Relaxed structures: Cmcm ZrGe2(021) on Fm-3m HfN(100)

3 cells of ZrGe2(021) on 10 of HfN(100), with [11-2] along [010]; the film is strained by +5.0% and +0.5% in the plane and −1.2% along its normal. The learned potential PET-MAD placed the film on the substrate, for up to three pairs of terminations. DFT then relaxed up to 6 Å on each side of the interface, with the rest of the substrate held and the rest of the film rigid, and the same atoms of each slab alone.

The strained slab of Cmcm ZrGe2(021) alone (48 Ge and 24 Zr atoms), relaxed in r2SCAN+rVV10:
72
Lattice="-6.3839 6.3839 0 -9.5759 -6.3839 0 0 0 25.6" pbc="T T F"
Ge -10.555 -4.155 6.605
Ge -7.363 -2.027 6.605
Ge -4.171 0.101 6.606
Ge -12.737 -0.687 6.876
Ge -9.545 1.44 6.876
Ge -6.352 3.569 6.876
Zr -7.926 -4.691 7.75
Zr -4.734 -2.563 7.75
Zr -1.542 -0.435 7.75
Zr -9.946 -1.509 7.906
Zr -6.754 0.618 7.906
Zr -3.562 2.746 7.906
Ge -14.741 -1.123 8.45
Ge -11.549 1.005 8.45
Ge -8.357 3.133 8.449
Ge -10.431 -4.328 9.028
Ge -7.238 -2.2 9.028
Ge -4.046 -0.072 9.028
Ge -11.741 -2.261 9.858
Ge -8.549 -0.133 9.858
Ge -5.357 1.995 9.857
Ge -13.659 0.706 10.304
Ge -10.467 2.834 10.304
Ge -7.275 4.962 10.304
Zr -8.837 -3.263 11.032
Zr -5.645 -1.135 11.032
Zr -2.453 0.993 11.032
Zr -10.964 0.068 11.274
Zr -7.772 2.196 11.274
Zr -4.58 4.324 11.274
Ge -9.326 -6.037 11.962
Ge -6.134 -3.909 11.962
Ge -2.942 -1.781 11.962
Ge -11.291 -2.998 12.348
Ge -8.099 -0.87 12.348
Ge -4.907 1.258 12.348
Ge -12.624 -0.906 13.254
Ge -9.432 1.222 13.254
Ge -6.24 3.35 13.254
Ge -8.204 -4.25 13.641
Ge -5.012 -2.122 13.641
Ge -1.82 0.006 13.641
Zr -9.754 -1.85 14.329
Zr -6.562 0.278 14.329
Zr -3.37 2.406 14.329
Zr -15.079 -0.644 14.545
Zr -11.886 1.484 14.545
Zr -8.694 3.612 14.545
Ge -10.255 -4.609 15.284
Ge -7.063 -2.481 15.284
Ge -3.871 -0.353 15.284
Ge -12.165 -1.656 15.727
Ge -8.973 0.472 15.727
Ge -5.781 2.6 15.727
Ge -13.485 0.432 16.567
Ge -10.293 2.56 16.567
Ge -7.101 4.688 16.567
Ge -9.171 -2.772 17.13
Ge -5.979 -0.644 17.13
Ge -2.787 1.484 17.13
Zr -10.747 -0.307 17.686
Zr -7.555 1.821 17.686
Zr -4.363 3.949 17.686
Zr -9.619 -5.592 17.842
Zr -6.427 -3.464 17.842
Zr -3.235 -1.336 17.842
Ge -11.176 -3.23 18.677
Ge -7.984 -1.102 18.677
Ge -4.793 1.026 18.677
Ge -13.368 0.255 19.01
Ge -10.176 2.383 19.01
Ge -6.984 4.511 19.01
